Relaxed surfaces of Sc6Sb5Se (C2/m)

Miller indices refer to the conventional cell with roughly a = 7.1 Å, b = 12.3 Å, c = 7.1 Å, beta = 109.5°. A slab's termination, or an adsorbate's site, needn't be the most stable one. Unless it was free, the lattice is the bulk crystal's, which may come from another functional.

A (10-1) slab with N added as an adsorbate (NSb15Sc18Se3), relaxed in RPBE with the first 24 atoms held:
37
Lattice="8.3139 0 0 0 12.4699 0 0 0 20.8629" pbc="T T F"
Sb 6.226 6.235 6.01
Sb 2.061 2.084 6.066
Sb 6.243 2.107 6.103
Sb 2.061 10.386 6.066
Sb 6.243 10.363 6.103
Sc 4.176 0 6.346
Se 2.079 6.235 6.301
Sc 0.025 4.185 6.366
Sc 4.119 4.186 6.367
Sc 0.025 8.285 6.366
Sc 4.119 8.284 6.367
Sc 8.286 0 6.468
Sb 4.151 0 9.181
Se 8.308 0 9.181
Sc 2.036 2.045 9.173
Sc 6.267 2.045 9.19
Sb 4.151 4.118 9.181
Sb 8.308 4.166 9.181
Sc 2.102 6.235 9.183
Sc 6.201 6.235 9.18
Sb 8.308 8.303 9.181
Sb 4.151 8.352 9.181
Sc 2.036 10.425 9.173
Sc 6.267 10.425 9.19
Se 6.216 6.499 11.947
Sc 0.176 12.406 11.883
Sc 4.158 8.283 11.996
Sc 8.283 8.274 11.997
Sc 3.936 12.404 12.014
Sc 4.446 4.17 12.127
Sc 8.016 4.177 12.125
Sb 2.047 2.178 12.242
Sb 6.233 10.434 12.221
Sb 2.074 6.206 12.317
Sb 2.047 10.286 12.313
Sb 6.233 1.646 12.356
N 6.233 3.694 12.904

A (10-1) slab with N added as an adsorbate (NSb15Sc18Se3), relaxed in RPBE with the first 24 atoms held:
37
Lattice="8.3139 0 0 0 12.4699 0 0 0 20.8629" pbc="T T F"
Sb 6.226 6.235 6.01
Sb 2.061 2.084 6.066
Sb 6.243 2.107 6.103
Sb 2.061 10.386 6.066
Sb 6.243 10.363 6.103
Sc 4.176 0 6.346
Se 2.079 6.235 6.301
Sc 0.025 4.185 6.366
Sc 4.119 4.186 6.367
Sc 0.025 8.285 6.366
Sc 4.119 8.284 6.367
Sc 8.286 0 6.468
Sb 4.151 0 9.181
Se 8.308 0 9.181
Sc 2.036 2.045 9.173
Sc 6.267 2.045 9.19
Sb 4.151 4.118 9.181
Sb 8.308 4.166 9.181
Sc 2.102 6.235 9.183
Sc 6.201 6.235 9.18
Sb 8.308 8.303 9.181
Sb 4.151 8.352 9.181
Sc 2.036 10.425 9.173
Sc 6.267 10.425 9.19
Sc 8.299 0.262 11.868
Sc 0.03 4.135 12.013
Sc 4.199 4.21 11.999
Sc 8.223 7.978 11.981
Se 6.243 6.147 12.068
Sc 4.162 8.616 12.125
Sb 6.577 10.374 12.143
Sc 4.162 12.169 12.132
Sb 2.168 2.096 12.254
Sb 6.194 2.124 12.31
Sb 1.59 10.359 12.307
Sb 2.151 6.231 12.364
N 3.678 10.375 12.868

A (131) slab with N added as an adsorbate (NSb15Sc18Se3), relaxed in RPBE with the first 24 atoms held:
37
Lattice="9.2948 0 0 3.7246 11.1749 0 0 0 20.9011" pbc="T T F"
Sb 3.736 1.854 6.12
Sb 7.414 3.733 6.085
Sb 11.146 5.612 6.054
Sb 9.312 9.31 6.103
Sb 3.725 11.16 6.087
Sc 0.933 2.799 6.339
Se 5.586 7.454 6.327
Sc 4.639 4.688 6.383
Sc 8.317 6.538 6.388
Sc 2.84 8.366 6.386
Sc 6.521 10.212 6.411
Sc 6.505 0.929 6.491
Sc 9.246 0.02 9.195
Se 6.507 0.933 9.201
Sc 3.768 1.847 9.207
Sb 0.953 2.784 9.171
Sc 7.449 3.692 9.192
Sb 4.661 4.651 9.2
Sc 1.864 5.586 9.198
Sb 8.37 6.521 9.201
Sc 5.581 7.455 9.203
Sb 12.078 8.39 9.201
Sc 9.29 9.349 9.209
Sb 6.492 10.258 9.23
Sc 6.586 1.196 11.893
Sc 0.927 2.732 11.989
Sc 4.641 4.596 12.015
Se 1.985 5.317 11.959
Sc 8.645 6.726 12.145
Sc 11.868 8.179 12.143
Sc 6.244 10.154 12.061
Sb 3.711 1.791 12.263
Sb 7.527 3.87 12.3
Sb 5.575 7.349 12.344
Sb 9.122 9.753 12.34
Sb 12.873 11.137 12.306
N 10.049 7.924 12.922
